Relaxed structures: β-In0.5Ga1.5O3/β-Ga2O3 on β-Al0.25In0.25Ga1.5O3(001)

Each layer is strained to the substrate's lattice, and an alloy is one ordered cell. In a superlattice, the layers' middles were held while the interfaces relaxed.

A superlattice of the two layers (Ga35In5O60), relaxed in r2SCAN:
100
Lattice="12.38 0 0 0 3.07 0 5.591 0 28.6611" pbc="T T T"
O 1.828 0 0.568
O 8.087 1.535 0.648
Ga 10.991 0 1.138
Ga 4.805 1.535 1.192
O 5.813 0 1.425
O 11.969 1.535 1.437
Ga 1.52 1.535 1.721
Ga 7.732 0 1.791
O 9.634 0 2.444
O 3.421 1.535 2.441
O 1.36 0 3.154
O 7.561 1.535 3.177
Ga 3.252 0 3.843
Ga 9.474 1.535 3.85
O 5.195 0 4.145
O 11.388 1.535 4.169
Ga 12.372 0 4.44
Ga 6.182 1.535 4.44
O 9.131 0 4.998
O 2.941 1.535 4.998
O 12.841 0 6.214
O 6.651 1.535 6.214
Ga 9.6 0 6.773
Ga 3.41 1.535 6.773
O 4.397 0 7.052
O 10.587 1.535 7.052
Ga 6.324 0 7.365
Ga 12.514 1.535 7.365
O 8.226 0 8.045
O 2.036 1.535 8.045
O 12.352 0 8.774
O 6.162 1.535 8.774
Ga 1.874 0 9.454
Ga 8.064 1.535 9.454
O 3.801 0 9.766
O 9.991 1.535 9.766
Ga 10.972 0 10.042
Ga 4.798 1.535 10.061
O 7.724 0 10.603
O 13.953 1.535 10.605
O 11.409 0 11.817
O 5.27 1.535 11.843
Ga 8.183 0 12.385
Ga 14.464 1.535 12.357
O 9.155 1.535 12.645
O 3.042 0 12.722
Ga 4.989 0 13.023
Ga 11.057 1.535 12.958
O 13.034 1.535 13.549
O 6.869 0 13.71
O 10.86 0 14.351
O 4.858 1.535 14.424
In 12.93 0 15.075
Ga 6.732 1.535 15.154
O 8.633 1.535 15.462
O 14.992 0 15.556
Ga 9.611 0 15.755
Ga 3.604 1.535 15.791
O 6.397 0 16.322
O 12.391 1.535 16.378
O 4.12 1.535 17.534
O 10.026 0 17.555
Ga 6.826 0 18.138
Ga 12.942 1.535 18.09
O 13.901 0 18.406
O 7.801 1.535 18.405
Ga 9.682 1.535 18.715
In 15.982 0 18.863
O 11.609 1.535 19.36
O 5.651 0 19.603
O 9.496 0 20.144
O 15.918 1.535 20.387
In 11.545 0 20.884
Ga 5.466 1.535 21.032
O 13.626 0 21.341
O 7.346 1.535 21.342
Ga 8.311 0 21.604
Ga 14.592 1.535 21.668
O 5.107 0 22.192
O 11.068 1.535 22.217
O 8.719 0 23.414
O 15.137 1.535 23.389
Ga 11.613 1.535 23.938
Ga 5.514 0 24.002
O 12.58 0 24.244
O 6.483 1.535 24.274
Ga 8.374 1.535 24.573
In 14.644 0 24.719
O 10.292 1.535 25.231
O 16.701 0 25.448
O 8.187 0 26.009
O 14.59 1.535 26.248
In 10.231 0 26.776
Ga 16.511 1.535 26.853
O 12.327 0 27.158
O 6.007 1.535 27.189
Ga 6.978 0 27.432
Ga 13.264 1.535 27.541
O 16.139 0 28.015
O 9.813 1.535 28.128
